Relaxed structures from a DFT study of interstitial Ag at the 30° Shockley partial in Si (Fd-3m)

They can include metastable forms and reference structures, such as a clean host or a free molecule. Learned potentials proposed many of the starting structures, and made any amorphous part.

The defect in the dipole's cell (AgSi576, charge +1), relaxed in r2SCAN:
577
Lattice="20.5541 -18.8822 0.9265 19.5229 18.8822 -0.7957 0 0 15.3992" pbc="T T T"
Si 11.996 9.019 -0.313
Si 27.566 9.828 -0.264
Si 16.501 5.886 -0.151
Si 25.381 6.672 -0.177
Si 25.363 9.021 -0.185
Si 14.237 9.799 -0.198
Si 14.268 12.164 -0.171
Si 16.55 3.531 -0.085
Si 23.224 3.531 -0.072
Si 23.172 5.883 -0.126
Si 18.726 6.666 -0.123
Si 18.709 9.022 -0.137
Si 20.932 9.805 -0.134
Si 20.942 12.161 -0.104
Si 16.508 12.948 -0.112
Si 23.161 12.949 -0.131
Si 23.196 15.305 -0.064
Si 21.017 2.74 -0.047
Si 16.576 15.307 -0.028
Si 18.813 16.106 -0.01
Si 12.379 -0.411 0.14
Si 18.911 -0.399 0.081
Si 14.55 0.388 0.067
Si 21.116 0.387 0.061
Si 12.421 -2.778 0.265
Si 25.745 -2.745 0.261
Si 28.086 -6.664 0.406
Si 10.288 -6.034 0.436
Si 10.283 -3.726 0.436
Si 30.321 -5.841 0.507
Si 30.327 -3.45 0.46
Si 8.048 -6.723 0.556
Si 5.879 -2.773 0.671
Si 5.953 -0.392 0.849
Si 32.594 -2.712 0.855
Si 3.789 0.409 0.941
Si 39.559 -0.408 1.071
Si 37.37 0.4 1.125
Si 4.065 2.764 1.163
Si 6.333 3.528 1.243
Si 32.823 -0.37 1.288
Si 6.377 5.893 1.319
Si 33.116 3.616 1.436
Si 33.135 5.954 1.481
Si 8.626 6.645 1.518
Si 28.698 6.722 1.609
Si 28.688 9.06 1.631
Si 10.876 9.835 1.58
Si 9.186 -0.624 1.716
Si 10.95 2.693 1.68
Si 30.908 2.879 1.652
Si 13.138 5.875 1.681
Si 26.504 5.898 1.735
Si 15.362 9.024 1.74
Si 24.254 9.8 1.749
Si 13.174 3.513 1.762
Si 26.545 3.544 1.785
Si 19.843 5.88 1.811
Si 15.369 6.663 1.76
Si 22.059 6.664 1.8
Si 22.039 9.016 1.788
Si 17.593 9.806 1.785
Si 24.255 12.149 1.775
Si 17.613 12.165 1.815
Si 19.841 12.951 1.831
Si 28.831 -0.378 1.938
Si 24.474 0.391 1.938
Si 17.678 2.742 1.862
Si 24.347 2.745 1.851
Si 19.895 3.526 1.867
Si 19.895 15.308 1.906
Si 22.118 16.106 1.886
Si 15.594 -0.401 2.041
Si 22.269 -0.401 1.976
Si 11.246 0.367 2.037
Si 17.799 0.39 2.003
Si 17.968 -16.113 2.098
Si 20.193 -15.318 2.079
Si 20.172 -3.536 2.114
Si 15.722 -2.754 2.128
Si 22.388 -2.753 2.12
Si 20.241 -12.961 2.151
Si 15.824 -12.154 2.205
Si 22.471 -12.179 2.168
Si 15.822 -9.805 2.23
Si 22.486 -9.82 2.197
Si 18.038 -9.025 2.193
Si 24.718 -9.042 2.245
Si 18.014 -6.673 2.18
Si 24.706 -6.68 2.223
Si 13.57 -5.904 2.243
Si 20.231 -5.89 2.17
Si 13.524 -3.552 2.192
Si 26.898 -3.528 2.222
Si 11.387 -9.061 2.349
Si 26.937 -5.892 2.302
Si 9.17 -2.884 2.328
Si 29.121 -2.704 2.306
Si 30.889 0.619 2.261
Si 29.2 -9.855 2.403
Si 11.375 -6.724 2.371
Si 31.453 -6.664 2.463
Si 6.943 -5.954 2.5
Si 6.962 -3.617 2.546
Si 33.702 -5.91 2.664
Si 33.752 -3.545 2.748
Si 7.257 0.365 2.697
Si 36.019 -2.773 2.822
Si 2.721 -0.407 2.861
Si 0.532 0.4 2.914
Si 36.294 -0.418 3.04
Si 34.131 0.388 3.13
Si 7.478 2.705 3.151
Si 34.202 2.769 3.308
Si 32.027 6.723 3.423
Si 9.748 3.431 3.536
Si 29.789 3.722 3.54
Si 9.753 5.822 3.477
Si 29.787 6.031 3.543
Si 11.995 9.024 3.531
Si 11.989 6.644 3.578
Si 27.581 9.814 3.583
Si 14.318 2.734 3.728
Si 27.652 2.772 3.71
Si 16.496 5.88 3.7
Si 23.181 5.883 3.722
Si 18.722 6.663 3.728
Si 25.391 6.677 3.667
Si 18.709 9.02 3.712
Si 25.368 9.026 3.663
Si 14.233 9.808 3.651
Si 20.933 9.806 3.716
Si 14.258 12.178 3.674
Si 20.949 12.163 3.744
Si 16.5 12.951 3.742
Si 23.17 12.95 3.717
Si 27.691 0.404 3.829
Si 21.024 2.742 3.8
Si 16.543 3.523 3.767
Si 23.231 3.53 3.773
Si 16.555 15.311 3.818
Si 23.219 15.308 3.781
Si 18.794 16.106 3.842
Si 18.951 -0.397 3.918
Si 25.52 -0.399 3.91
Si 14.438 0.384 3.949
Si 21.155 0.389 3.896
Si 21.278 -16.115 3.997
Si 16.886 -15.311 4.045
Si 23.52 -15.322 4.022
Si 19.05 -2.75 4.026
Si 12.225 -0.429 4.047
Si 16.919 -12.955 4.111
Si 23.576 -12.963 4.096
Si 19.139 -12.171 4.085
Si 19.145 -9.814 4.114
Si 21.369 -9.034 4.118
Si 21.348 -6.678 4.104
Si 16.902 -5.891 4.105
Si 23.573 -5.899 4.131
Si 16.844 -3.54 4.052
Si 23.518 -3.543 4.066
Si 12.414 -2.774 4.123
Si 25.737 -2.746 4.105
Si 25.819 -12.189 4.161
Si 12.509 -9.829 4.244
Si 25.842 -9.822 4.183
Si 14.714 -9.026 4.164
Si 14.692 -6.678 4.156
Si 28.083 -9.043 4.299
Si 28.091 -6.664 4.251
Si 10.245 -5.913 4.293
Si 30.329 -5.845 4.347
Si 10.224 -3.553 4.3
Si 30.344 -3.457 4.281
Si 8.046 -6.722 4.407
Si 5.921 -2.792 4.514
Si 6.134 -0.43 4.637
Si 32.626 -2.734 4.659
Si 3.927 0.391 4.745
Si 30.932 0.617 4.716
Si 32.982 -0.403 5.018
Si 39.499 -0.408 4.958
Si 37.308 0.399 5.02
Si 4.085 2.755 5.003
Si 6.347 3.518 5.077
Si 33.133 3.623 5.249
Si 6.385 5.886 5.16
Si 33.141 5.959 5.323
Si 30.935 2.87 5.367
Si 8.631 6.643 5.363
Si 10.876 9.833 5.428
Si 10.922 2.679 5.545
Si 13.128 5.865 5.532
Si 28.692 6.732 5.501
Si 28.687 9.067 5.504
Si 13.159 3.498 5.616
Si 26.534 3.555 5.629
Si 26.497 5.906 5.59
Si 15.362 6.656 5.608
Si 22.062 6.663 5.646
Si 15.359 9.019 5.584
Si 22.039 9.015 5.636
Si 17.592 9.802 5.633
Si 24.254 9.797 5.599
Si 24.251 12.145 5.63
Si 28.983 -0.358 5.678
Si 17.683 2.744 5.709
Si 24.339 2.748 5.707
Si 19.899 3.527 5.714
Si 19.845 5.881 5.658
Si 17.616 12.161 5.659
Si 19.845 12.95 5.676
Si 19.9 15.308 5.745
Si 22.127 16.107 5.724
Si 15.631 -0.401 5.846
Si 17.826 0.392 5.824
Si 24.432 0.394 5.826
Si 20.186 -15.317 5.936
Si 22.238 -0.402 5.852
Si 17.958 -16.114 5.954
Si 20.237 -12.96 6.003
Si 15.828 -12.151 6.049
Si 22.467 -12.174 6.02
Si 22.486 -9.815 6.047
Si 18.039 -9.024 6.044
Si 18.012 -6.672 6.033
Si 20.228 -5.891 6.022
Si 13.532 -3.555 6.041
Si 20.166 -3.538 5.964
Si 15.729 -2.754 5.97
Si 22.379 -2.754 5.966
Si 11.089 0.348 5.987
Si 15.823 -9.803 6.079
Si 24.719 -9.036 6.095
Si 24.711 -6.673 6.07
Si 13.576 -5.907 6.085
Si 26.945 -5.883 6.144
Si 26.91 -3.516 6.061
Si 29.144 -2.691 6.116
Si 29.201 -9.857 6.25
Si 11.388 -9.064 6.174
Si 11.379 -6.728 6.172
Si 31.449 -6.667 6.309
Si 9.144 -2.874 6.306
Si 6.937 -5.958 6.355
Si 6.944 -3.622 6.426
Si 33.694 -5.91 6.52
Si 33.748 -3.541 6.584
Si 36.005 -2.766 6.678
Si 2.781 -0.406 6.657
Si 0.589 0.399 6.722
Si 7.092 0.393 6.651
Si 36.168 -0.402 6.932
Si 9.142 -0.621 6.962
Si 33.97 0.436 7.005
Si 7.449 2.723 7.021
Si 34.165 2.796 7.157
Si 9.746 5.827 7.331
Si 32.031 6.724 7.27
Si 9.733 3.439 7.393
Si 29.838 3.566 7.356
Si 29.828 5.925 7.381
Si 11.985 6.643 7.428
Si 11.996 9.021 7.378
Si 27.567 9.828 7.435
Si 27.651 2.78 7.547
Si 16.501 5.886 7.549
Si 25.381 6.672 7.522
Si 25.363 9.021 7.515
Si 14.236 9.801 7.497
Si 14.268 12.167 7.515
Si 27.823 0.437 7.593
Si 14.331 2.735 7.574
Si 16.55 3.53 7.615
Si 23.223 3.531 7.626
Si 23.172 5.883 7.574
Si 18.726 6.666 7.577
Si 18.709 9.022 7.562
Si 20.932 9.805 7.566
Si 20.942 12.161 7.595
Si 16.508 12.949 7.585
Si 23.161 12.948 7.569
Si 23.195 15.304 7.635
Si 25.619 -0.392 7.724
Si 21.016 2.74 7.653
Si 16.569 15.309 7.658
Si 18.809 16.106 7.684
Si 21.291 -16.115 7.839
Si 12.379 -0.411 7.84
Si 18.911 -0.399 7.781
Si 14.551 0.388 7.767
Si 21.115 0.387 7.76
Si 16.869 -15.312 7.898
Si 23.531 -15.325 7.862
Si 23.581 -12.966 7.939
Si 19.134 -12.172 7.936
Si 16.838 -3.537 7.905
Si 23.51 -3.539 7.908
Si 19.045 -2.751 7.879
Si 25.73 -2.744 7.934
Si 16.911 -12.954 7.962
Si 25.824 -12.197 8.005
Si 19.145 -9.815 7.964
Si 25.842 -9.828 8.029
Si 14.709 -9.03 8.015
Si 21.369 -9.033 7.969
Si 14.682 -6.681 8.009
Si 21.351 -6.676 7.952
Si 16.893 -5.89 7.957
Si 23.576 -5.896 7.978
Si 12.422 -2.778 7.966
Si 12.495 -9.813 8.094
Si 28.081 -9.047 8.147
Si 28.083 -6.666 8.098
Si 10.289 -6.034 8.135
Si 10.284 -3.726 8.136
Si 30.321 -3.465 8.11
Si 30.323 -5.855 8.194
Si 8.049 -6.724 8.255
Si 5.879 -2.773 8.371
Si 32.626 -2.717 8.514
Si 5.953 -0.393 8.549
Si 3.788 0.409 8.641
Si 39.557 -0.408 8.768
Si 37.368 0.401 8.82
Si 4.064 2.763 8.863
Si 6.333 3.528 8.943
Si 32.848 -0.321 8.958
Si 6.376 5.892 9.018
Si 33.138 3.627 9.132
Si 33.14 5.965 9.178
Si 8.626 6.643 9.217
Si 30.909 2.976 9.339
Si 28.698 6.724 9.307
Si 28.688 9.061 9.331
Si 10.878 9.825 9.275
Si 9.186 -0.625 9.417
Si 10.95 2.693 9.38
Si 13.137 5.877 9.38
Si 26.504 5.9 9.436
Si 15.36 9.026 9.437
Si 24.254 9.799 9.45
Si 13.174 3.514 9.461
Si 26.543 3.547 9.484
Si 19.843 5.88 9.511
Si 15.368 6.665 9.458
Si 22.06 6.664 9.5
Si 22.039 9.016 9.488
Si 17.592 9.807 9.484
Si 24.256 12.148 9.475
Si 17.612 12.166 9.513
Si 19.84 12.952 9.53
Si 28.786 -0.355 9.603
Si 24.472 0.393 9.637
Si 17.679 2.743 9.562
Si 24.346 2.747 9.551
Si 19.896 3.526 9.567
Si 19.89 15.309 9.603
Si 22.115 16.106 9.584
Si 15.595 -0.401 9.741
Si 22.267 -0.4 9.676
Si 11.246 0.367 9.736
Si 17.8 0.39 9.703
Si 17.967 -16.112 9.795
Si 20.193 -15.319 9.778
Si 20.172 -3.536 9.813
Si 15.723 -2.754 9.828
Si 22.388 -2.752 9.818
Si 20.24 -12.962 9.85
Si 22.47 -12.181 9.867
Si 15.829 -12.148 9.904
Si 15.824 -9.801 9.929
Si 22.482 -9.823 9.896
Si 18.041 -9.023 9.892
Si 24.714 -9.048 9.943
Si 18.015 -6.671 9.879
Si 24.696 -6.688 9.922
Si 13.571 -5.904 9.943
Si 20.232 -5.89 9.87
Si 13.526 -3.552 9.892
Si 26.809 -3.552 9.919
Si 29.014 -2.748 9.919
Si 30.853 0.72 9.912
Si 11.388 -9.062 10.048
Si 26.93 -5.911 9.999
Si 9.17 -2.884 10.028
Si 29.198 -9.857 10.101
Si 11.376 -6.724 10.071
Si 31.462 -6.676 10.146
Si 6.943 -5.955 10.2
Si 6.962 -3.617 10.246
Si 33.71 -5.924 10.358
Si 33.779 -3.561 10.444
Si 7.257 0.365 10.397
Si 36.034 -2.77 10.52
Si 2.718 -0.407 10.56
Si 0.528 0.399 10.613
Ag 31.174 -1.682 10.693
Si 36.296 -0.413 10.738
Si 34.135 0.4 10.835
Si 7.478 2.705 10.851
Si 34.206 2.778 11.015
Si 32.03 6.723 11.125
Si 9.748 3.431 11.236
Si 9.753 5.822 11.177
Si 29.786 6.045 11.247
Si 11.995 9.025 11.233
Si 29.78 3.737 11.254
Si 11.989 6.644 11.277
Si 27.582 9.813 11.285
Si 14.317 2.735 11.428
Si 27.648 2.772 11.411
Si 16.496 5.882 11.4
Si 23.182 5.883 11.422
Si 18.721 6.664 11.427
Si 25.392 6.676 11.37
Si 18.709 9.021 11.411
Si 25.369 9.025 11.364
Si 14.234 9.807 11.351
Si 20.932 9.806 11.415
Si 14.261 12.176 11.377
Si 20.948 12.163 11.443
Si 16.502 12.951 11.442
Si 23.17 12.95 11.416
Si 27.694 0.403 11.537
Si 21.025 2.742 11.501
Si 16.543 3.524 11.466
Si 23.232 3.529 11.475
Si 16.557 15.31 11.524
Si 23.217 15.308 11.48
Si 18.795 16.106 11.543
Si 18.953 -0.396 11.619
Si 25.519 -0.394 11.611
Si 14.438 0.385 11.648
Si 21.157 0.389 11.599
Si 21.276 -16.116 11.696
Si 16.891 -15.307 11.745
Si 23.518 -15.324 11.722
Si 19.052 -2.75 11.728
Si 12.225 -0.429 11.746
Si 16.92 -12.951 11.811
Si 23.573 -12.966 11.795
Si 19.14 -12.17 11.785
Si 19.145 -9.814 11.814
Si 21.369 -9.034 11.819
Si 21.347 -6.678 11.804
Si 16.903 -5.891 11.805
Si 23.572 -5.9 11.833
Si 16.846 -3.539 11.752
Si 23.507 -3.544 11.771
Si 12.415 -2.775 11.823
Si 25.721 -2.74 11.826
Si 25.816 -12.194 11.861
Si 12.51 -9.828 11.945
Si 25.836 -9.829 11.883
Si 14.715 -9.025 11.865
Si 14.693 -6.677 11.856
Si 28.076 -9.057 12
Si 28.075 -6.681 11.955
Si 10.245 -5.913 11.993
Si 30.333 -5.927 12.048
Si 10.225 -3.553 12
Si 8.046 -6.723 12.107
Si 30.302 -3.568 12.081
Si 5.919 -2.792 12.213
Si 6.133 -0.43 12.336
Si 32.703 -2.795 12.431
Si 3.926 0.391 12.445
Si 30.946 0.632 12.43
Si 39.496 -0.408 12.658
Si 37.304 0.399 12.724
Si 4.084 2.754 12.702
Si 33.011 -0.4 12.75
Si 6.347 3.517 12.777
Si 6.384 5.885 12.86
Si 33.139 3.622 12.959
Si 33.142 5.96 13.027
Si 30.933 2.893 13.078
Si 8.63 6.64 13.064
Si 10.877 9.824 13.136
Si 10.922 2.679 13.244
Si 13.128 5.866 13.234
Si 28.693 6.73 13.211
Si 28.687 9.065 13.206
Si 13.158 3.499 13.315
Si 26.539 3.549 13.338
Si 26.499 5.902 13.293
Si 15.362 6.657 13.308
Si 22.062 6.663 13.346
Si 15.359 9.02 13.286
Si 22.038 9.016 13.335
Si 17.592 9.802 13.333
Si 24.253 9.797 13.299
Si 24.251 12.145 13.329
Si 28.99 -0.353 13.389
Si 17.683 2.744 13.408
Si 24.341 2.747 13.409
Si 19.899 3.527 13.414
Si 19.845 5.881 13.357
Si 17.616 12.161 13.361
Si 19.845 12.95 13.376
Si 19.9 15.308 13.446
Si 22.126 16.107 13.424
Si 15.63 -0.401 13.546
Si 17.826 0.392 13.524
Si 24.439 0.393 13.534
Si 20.186 -15.317 13.636
Si 22.243 -0.402 13.555
Si 17.957 -16.113 13.657
Si 20.237 -12.96 13.704
Si 22.467 -12.175 13.721
Si 22.485 -9.815 13.748
Si 18.039 -9.024 13.744
Si 18.012 -6.672 13.734
Si 20.229 -5.891 13.723
Si 13.532 -3.555 13.741
Si 20.167 -3.537 13.667
Si 15.729 -2.754 13.669
Si 22.38 -2.754 13.677
Si 11.089 0.348 13.686
Si 15.83 -12.15 13.751
Si 15.824 -9.803 13.78
Si 24.719 -9.037 13.796
Si 24.711 -6.673 13.773
Si 13.576 -5.907 13.785
Si 26.903 -3.515 13.776
Si 11.388 -9.064 13.874
Si 11.379 -6.728 13.872
Si 26.946 -5.883 13.852
Si 29.134 -2.684 13.872
Si 29.199 -9.86 13.953
Si 31.452 -6.679 14.033
Si 9.143 -2.873 14.005
Si 6.937 -5.958 14.054
Si 6.944 -3.622 14.125
Si 33.7 -5.921 14.229
Si 33.776 -3.558 14.382
Si 36.022 -2.763 14.392
Si 2.78 -0.406 14.357
Si 0.588 0.399 14.423
Si 7.091 0.393 14.351
Si 36.165 -0.397 14.641
Si 9.141 -0.621 14.661
Si 7.448 2.722 14.721
Si 33.963 0.433 14.763
Si 34.165 2.794 14.872
Si 9.746 5.826 15.032
Si 32.03 6.722 14.974
Si 9.732 3.439 15.092
Si 29.845 3.553 15.086
Si 29.831 5.914 15.087
Si 11.985 6.641 15.131
Si 27.846 0.419 15.33
Si 14.331 2.735 15.273
Si 27.658 2.766 15.254
Si 25.632 -0.396 15.43
Si 21.291 -16.115 15.54
Si 16.868 -15.312 15.601
Si 23.531 -15.324 15.562
Si 23.582 -12.965 15.639
Si 19.134 -12.172 15.637
Si 16.836 -3.537 15.605
Si 23.522 -3.538 15.616
Si 19.043 -2.751 15.58
Si 16.911 -12.955 15.664
Si 25.824 -12.196 15.705
Si 19.146 -9.815 15.665
Si 25.843 -9.827 15.731
Si 14.708 -9.031 15.715
Si 21.37 -9.033 15.67
Si 14.682 -6.681 15.708
Si 21.352 -6.676 15.653
Si 16.892 -5.891 15.657
Si 23.578 -5.895 15.682
Si 12.494 -9.814 15.795
Si 28.082 -9.045 15.849
